Relaxed structures: Fm-3m Pd(111) on R-3m Ba2PCl(0001)

6 cells of Pd(111) on 2 of Ba2PCl(0001), with [1-21] along [2-1-10]; the film is strained by −2.7% and −2.7% in the plane and +2.9% along its normal. The learned potential PET-MAD placed the film on the substrate, for up to three pairs of terminations. DFT then relaxed up to 6 Å on each side of the interface, with the rest of the substrate held and the rest of the film rigid, and the same atoms of each slab alone.

The interface (12 Ba, 6 Cl, 6 P and 36 Pd atoms), relaxed in r2SCAN+rVV10:
60
Lattice="2.3223 4.0223 0 -6.9668 4.0223 0 0 0 50.4" pbc="T T F"
Cl 0.068 5.323 7.69
Ba -2.21 3.953 9.407
Ba 2.219 4.08 9.558
P -2.333 6.705 11.12
P 0.005 2.676 11.236
Ba -4.603 5.333 12.835
Ba -0.044 5.386 12.864
Cl 0 0 14.934
Cl -2.322 4.022 14.934
Ba -4.645 2.681 16.971
Ba 0 2.682 16.971
P -2.322 1.341 18.655
P -4.645 5.363 18.655
Ba 0 0 20.34
Ba -2.322 4.022 20.34
Cl -4.645 2.682 22.377
Cl 0 2.682 22.377
Ba 0.008 5.347 24.402
Ba -4.683 5.372 24.577
P -2.291 3.99 26.038
P 2.243 4.056 26.212
Ba -0.141 2.751 28.043
Ba -2.155 6.59 27.951
Cl -4.673 5.36 28.88
Pd 0.088 5.264 31.017
Pd -2.218 3.915 31.085
Pd 0.077 2.591 31.223
Pd -4.547 5.268 31.241
Pd -2.212 6.595 31.206
Pd -4.564 7.96 31.183
Pd -1.474 2.582 33.46
Pd -3.765 3.946 33.498
Pd 0.869 3.95 33.481
Pd -6.093 5.288 33.528
Pd -1.449 5.259 33.46
Pd -3.767 6.635 33.517
Pd -0.683 1.258 35.794
Pd -3.002 2.593 35.781
Pd -5.321 3.938 35.806
Pd -0.681 3.936 35.774
Pd -3 5.276 35.792
Pd -5.324 6.623 35.802
Pd 0.077 2.566 38.088
Pd -2.246 3.907 38.088
Pd -4.568 5.248 38.088
Pd 0.077 5.248 38.088
Pd -2.246 6.588 38.088
Pd -4.568 7.929 38.088
Pd -1.471 2.563 40.379
Pd -3.793 3.904 40.379
Pd 0.851 3.904 40.379
Pd -6.116 5.245 40.379
Pd -1.471 5.245 40.379
Pd -3.793 6.586 40.379
Pd -0.696 1.225 42.698
Pd -3.018 2.566 42.698
Pd -5.341 3.907 42.698
Pd -0.696 3.907 42.698
Pd -3.018 5.247 42.698
Pd -5.341 6.588 42.698

The slab of R-3m Ba2PCl(0001) alone (12 Ba, 6 Cl and 6 P atoms), relaxed in r2SCAN+rVV10:
24
Lattice="2.3223 4.0223 0 -6.9668 4.0223 0 0 0 35.84" pbc="T T F"
Cl 0.068 5.323 6.958
Ba -2.21 3.953 8.674
Ba 2.219 4.08 8.825
P -2.333 6.705 10.388
P 0.005 2.676 10.504
Ba -4.603 5.333 12.102
Ba -0.044 5.386 12.132
Cl 0 0 14.202
Cl -2.322 4.022 14.202
Ba -4.645 2.681 16.238
Ba 0 2.682 16.238
P -2.322 1.341 17.923
P -4.645 5.363 17.923
Ba 0 0 19.608
Ba -2.322 4.022 19.608
Cl -4.645 2.682 21.644
Cl 0 2.682 21.644
Ba -4.61 5.34 23.68
Ba -0.039 5.382 23.72
P 2.312 4.025 25.325
P -2.315 4.015 25.447
Ba 0.094 2.624 27.007
Ba -2.435 6.766 27.161
Cl -4.713 5.399 28.847

The strained slab of Fm-3m Pd(111) alone (36 Pd atoms), relaxed in r2SCAN+rVV10:
36
Lattice="2.3223 4.0223 0 -6.9668 4.0223 0 0 0 25.6" pbc="T T F"
Pd 0.09 2.588 7.049
Pd -2.231 3.93 7.05
Pd 0.09 5.271 7.05
Pd -4.554 7.951 7.048
Pd -4.554 5.269 7.05
Pd -2.232 6.61 7.053
Pd -1.461 2.593 9.367
Pd -3.783 3.934 9.369
Pd 0.862 3.934 9.367
Pd -6.106 5.274 9.367
Pd -1.459 5.274 9.371
Pd -3.784 6.614 9.369
Pd -0.691 1.254 11.656
Pd -3.013 2.597 11.656
Pd -5.335 3.938 11.656
Pd -0.69 3.935 11.655
Pd -3.012 5.279 11.657
Pd -5.335 6.618 11.655
Pd 0.083 2.599 13.942
Pd -2.239 3.94 13.942
Pd -4.561 5.281 13.942
Pd 0.083 5.281 13.942
Pd -2.239 6.621 13.942
Pd -4.561 7.962 13.942
Pd -1.464 2.596 16.233
Pd -3.787 3.937 16.233
Pd 0.858 3.937 16.233
Pd -6.109 5.278 16.233
Pd -1.464 5.278 16.233
Pd -3.787 6.619 16.233
Pd -0.689 1.258 18.552
Pd -3.012 2.599 18.552
Pd -5.334 3.939 18.552
Pd -0.689 3.939 18.552
Pd -3.012 5.28 18.552
Pd -5.334 6.621 18.552
